Relaxed structures from a DFT study of the Si-terminated fluorite CoSi2(111) / 3.3 N atoms per nm² / Si-terminated fluorite CoSi2(111) junction

They can include metastable forms and reference structures, such as a clean host or a free molecule. Learned potentials proposed many of the starting structures, and made any amorphous part.

One of the parted halves (20 Co and 40 Si atoms), relaxed in r2SCAN with the first 30 atoms held:
60
Lattice="6.5102 0 0 -3.2551 9.3966 0 0 0 37" pbc="T T F"
Si 5.732 1.789 24.992
Si 2.477 3.668 24.992
Si -0.778 5.547 24.992
Si 2.477 7.427 24.992
Si -0.778 9.306 24.992
Co 3.562 1.789 25.759
Co 0.307 3.668 25.759
Co 3.562 5.547 25.759
Co 0.307 7.427 25.759
Co -2.948 9.306 25.759
Si 1.392 1.789 26.527
Si 4.647 3.668 26.527
Si 1.392 5.547 26.527
Si -1.863 7.427 26.527
Si 1.392 9.306 26.527
Si 3.562 1.789 28.061
Si 0.307 3.668 28.061
Si 3.562 5.547 28.061
Si 0.307 7.427 28.061
Si -2.948 9.306 28.061
Co 1.392 1.789 28.828
Co 4.647 3.668 28.828
Co 1.392 5.547 28.828
Co -1.863 7.427 28.828
Co 1.392 9.306 28.828
Si 5.732 1.789 29.596
Si 2.477 3.668 29.596
Si -0.778 5.547 29.596
Si 2.477 7.427 29.596
Si -0.778 9.306 29.596
Si 3.565 1.779 18.993
Si 0.31 3.659 18.992
Si 3.565 5.538 18.993
Si 0.31 7.417 18.994
Si -2.944 9.297 18.993
Co 1.394 1.781 19.643
Co 4.649 3.66 19.644
Co 1.395 5.539 19.644
Co -1.861 7.419 19.645
Co 1.395 9.298 19.644
Si 5.734 1.781 20.398
Si 2.478 3.661 20.398
Si -0.777 5.54 20.398
Si 2.479 7.419 20.397
Si -0.776 9.299 20.397
Si 1.391 1.782 21.929
Si 4.646 3.661 21.93
Si 1.39 5.54 21.93
Si -1.865 7.42 21.931
Si 1.39 9.299 21.93
Co 5.731 1.782 22.7
Co 2.475 3.661 22.699
Co -0.78 5.54 22.699
Co 2.474 7.42 22.7
Co -0.78 9.3 22.699
Si 3.561 1.783 23.443
Si 0.306 3.662 23.443
Si 3.56 5.542 23.444
Si 0.304 7.421 23.443
Si -2.95 9.3 23.443

One of the parted halves (16 Co and 30 Si atoms), relaxed in r2SCAN with the first 30 atoms held:
46
Lattice="6.5102 0 0 -3.2551 9.3966 0 0 0 37" pbc="T T F"
Si 2.17 0 6.5
Si 5.425 1.879 6.5
Si 2.17 3.759 6.5
Si -1.085 5.638 6.5
Si 2.17 7.517 6.5
Co 0 0 7.267
Co 3.255 1.879 7.267
Co 0 3.759 7.267
Co 3.255 5.638 7.267
Co 0 7.517 7.267
Si 4.34 0 8.034
Si 1.085 1.879 8.034
Si 4.34 3.759 8.034
Si 1.085 5.638 8.034
Si -2.17 7.517 8.034
Si 0 0 9.569
Si 3.255 1.879 9.569
Si 0 3.759 9.569
Si 3.255 5.638 9.569
Si 0 7.517 9.569
Co 4.34 0 10.336
Co 1.085 1.879 10.336
Co 4.34 3.759 10.336
Co 1.085 5.638 10.336
Co -2.17 7.517 10.336
Si 2.17 0 11.103
Si 5.425 1.879 11.103
Si 2.17 3.759 11.103
Si -1.085 5.638 11.103
Si 2.17 7.517 11.103
Si 1.089 1.878 12.504
Si 4.328 0.021 12.631
Si 4.327 3.736 12.631
Si 1.102 5.626 12.629
Si -2.153 7.527 12.63
Co -1.078 5.61 13.405
Co 2.178 7.542 13.405
Co 2.168 -0.001 13.452
Co 5.412 1.88 13.462
Co 2.167 3.756 13.453
Si 3.258 5.656 14.017
Si 0.004 7.497 14.017
Si 3.292 1.877 14.188
Si -0.03 3.814 14.227
Si 3.226 9.341 14.222
Co 1.068 1.878 14.65

One of the parted halves (24 Co, 2 N and 50 Si atoms), relaxed in r2SCAN with the first 30 atoms held:
76
Lattice="6.5102 0 0 -3.2551 9.3966 0 0 0 37" pbc="T T F"
Si 5.732 1.789 24.992
Si 2.477 3.668 24.992
Si -0.778 5.547 24.992
Si 2.477 7.427 24.992
Si -0.778 9.306 24.992
Co 3.562 1.789 25.759
Co 0.307 3.668 25.759
Co 3.562 5.547 25.759
Co 0.307 7.427 25.759
Co -2.948 9.306 25.759
Si 1.392 1.789 26.527
Si 4.647 3.668 26.527
Si 1.392 5.547 26.527
Si -1.863 7.427 26.527
Si 1.392 9.306 26.527
Si 3.562 1.789 28.061
Si 0.307 3.668 28.061
Si 3.562 5.547 28.061
Si 0.307 7.427 28.061
Si -2.948 9.306 28.061
Co 1.392 1.789 28.828
Co 4.647 3.668 28.828
Co 1.392 5.547 28.828
Co -1.863 7.427 28.828
Co 1.392 9.306 28.828
Si 5.732 1.789 29.596
Si 2.477 3.668 29.596
Si -0.778 5.547 29.596
Si 2.477 7.427 29.596
Si -0.778 9.306 29.596
N 3.544 1.696 15.234
Si 2.6 0.178 15.807
Si -0.877 5.692 15.848
Si 5.263 1.743 15.894
N 1.905 4.446 15.874
Si 2.476 7.563 15.878
Si 2.838 3.015 16.17
Co 0.231 3.584 16.422
Co 0.309 0.065 16.486
Co 3.481 5.5 16.479
Co 0.276 7.549 16.515
Si 1.289 5.609 17.199
Si -1.93 7.457 17.269
Si 4.736 3.744 17.385
Si 1.418 9.294 17.447
Si 1.352 1.764 17.472
Si 0.313 3.65 18.834
Si 3.557 5.563 18.808
Si 0.283 7.437 18.846
Si 3.582 1.759 18.889
Si -2.953 9.291 18.867
Co 1.384 5.521 19.505
Co 4.652 3.657 19.602
Co -1.879 7.422 19.588
Co 1.401 1.78 19.668
Co 1.399 9.288 19.679
Si 5.736 1.787 20.433
Si 2.482 3.682 20.4
Si -0.78 5.548 20.369
Si 2.464 7.387 20.38
Si -0.784 9.281 20.425
Si 4.644 3.661 21.925
Si 1.386 5.536 21.874
Si -1.867 7.418 21.914
Si 1.389 1.782 21.957
Si 1.385 9.296 21.964
Co 5.726 1.786 22.71
Co 2.471 3.675 22.689
Co -0.777 5.541 22.669
Co 2.469 7.403 22.678
Co -0.789 9.293 22.708
Si 3.565 5.541 23.449
Si 0.3 7.412 23.45
Si 3.55 1.789 23.454
Si 0.302 3.672 23.45
Si -2.962 9.289 23.453

One of the parted halves (20 Co, 1 N and 39 Si atoms), relaxed in r2SCAN with the first 30 atoms held:
60
Lattice="6.5102 0 0 -3.2551 9.3966 0 0 0 37" pbc="T T F"
Si 2.17 0 6.5
Si 5.425 1.879 6.5
Si 2.17 3.759 6.5
Si -1.085 5.638 6.5
Si 2.17 7.517 6.5
Co 0 0 7.267
Co 3.255 1.879 7.267
Co 0 3.759 7.267
Co 3.255 5.638 7.267
Co 0 7.517 7.267
Si 4.34 0 8.034
Si 1.085 1.879 8.034
Si 4.34 3.759 8.034
Si 1.085 5.638 8.034
Si -2.17 7.517 8.034
Si 0 0 9.569
Si 3.255 1.879 9.569
Si 0 3.759 9.569
Si 3.255 5.638 9.569
Si 0 7.517 9.569
Co 4.34 0 10.336
Co 1.085 1.879 10.336
Co 4.34 3.759 10.336
Co 1.085 5.638 10.336
Co -2.17 7.517 10.336
Si 2.17 0 11.103
Si 5.425 1.879 11.103
Si 2.17 3.759 11.103
Si -1.085 5.638 11.103
Si 2.17 7.517 11.103
Si 1.059 1.838 12.56
Si 4.341 3.774 12.604
Si 1.076 5.62 12.627
Si -2.166 7.559 12.625
Si 1.067 9.367 12.62
Co 2.148 3.728 13.398
Co -1.132 5.657 13.39
Co 2.157 7.497 13.405
Co 5.458 1.849 13.511
Co 2.161 0.022 13.678
Si 3.32 1.906 13.938
Si -0.089 3.831 14.137
Si 0.014 7.472 14.078
Si 3.2 9.317 14.119
Si 3.217 5.657 14.171
Co 1.218 1.993 14.929
Si 2.041 3.943 15.64
Si -1.151 5.67 15.676
Si 5.536 1.654 15.831
Si 2.157 7.68 15.81
Si 2.807 0.657 16.17
Co -0.185 7.764 16.26
Co -2.596 9.334 16.261
Co -0.038 3.742 16.434
Co 3.179 5.51 16.54
N 4.012 1.829 16.737
Si 4.322 3.587 17.047
Si 0.918 5.84 17.02
Si -2.239 7.328 17.146
Si 0.808 1.882 17.417

One of the parted halves (20 Co, 1 N and 41 Si atoms), relaxed in r2SCAN with the first 30 atoms held:
62
Lattice="6.5102 0 0 -3.2551 9.3966 0 0 0 37" pbc="T T F"
Si 5.732 1.789 24.992
Si 2.477 3.668 24.992
Si -0.778 5.547 24.992
Si 2.477 7.427 24.992
Si -0.778 9.306 24.992
Co 3.562 1.789 25.759
Co 0.307 3.668 25.759
Co 3.562 5.547 25.759
Co 0.307 7.427 25.759
Co -2.948 9.306 25.759
Si 1.392 1.789 26.527
Si 4.647 3.668 26.527
Si 1.392 5.547 26.527
Si -1.863 7.427 26.527
Si 1.392 9.306 26.527
Si 3.562 1.789 28.061
Si 0.307 3.668 28.061
Si 3.562 5.547 28.061
Si 0.307 7.427 28.061
Si -2.948 9.306 28.061
Co 1.392 1.789 28.828
Co 4.647 3.668 28.828
Co 1.392 5.547 28.828
Co -1.863 7.427 28.828
Co 1.392 9.306 28.828
Si 5.732 1.789 29.596
Si 2.477 3.668 29.596
Si -0.778 5.547 29.596
Si 2.477 7.427 29.596
Si -0.778 9.306 29.596
Si 4.109 3.661 17.28
N -0.813 3.661 17.788
Si 3.507 1.747 18.928
Si 0.435 3.66 18.914
Si 3.506 5.573 18.927
Si 0.33 7.427 19.015
Si -2.925 9.289 19.015
Co 4.685 3.661 19.606
Co -1.849 7.388 19.616
Co 1.406 9.329 19.617
Co 1.402 1.782 19.672
Co 1.402 5.539 19.673
Si 5.75 1.793 20.41
Si 2.55 3.661 20.407
Si -0.76 5.529 20.41
Si 2.482 7.436 20.396
Si -0.774 9.282 20.395
Si 1.397 1.783 21.946
Si 4.66 3.661 21.917
Si 1.396 5.539 21.945
Si -1.861 7.412 21.917
Si 1.394 9.307 21.917
Co 5.735 1.779 22.698
Co 2.486 3.661 22.697
Co -0.775 5.543 22.698
Co 2.48 7.427 22.692
Co -0.776 9.292 22.692
Si 3.566 1.775 23.449
Si 0.312 3.661 23.447
Si 3.567 5.549 23.45
Si 0.311 7.422 23.447
Si -2.944 9.299 23.447
